Relaxed crystal structures

AlP (P63/mmc), relaxed in r2SCAN:
{"group": "P6_3/mmc", "cell": {"a": 3.598, "c": 5.705}, "sites": [["Al", "2a", 0, 0, 0], ["P", "2c", "1/3", "2/3", 0.25]]}

VP (P63/mmc), relaxed in PBEsol:
{"group": "P6_3/mmc", "cell": {"a": 3.083, "c": 6.253}, "sites": [["V", "2a", 0, 0, 0], ["P", "2c", "1/3", "2/3", 0.25]]}
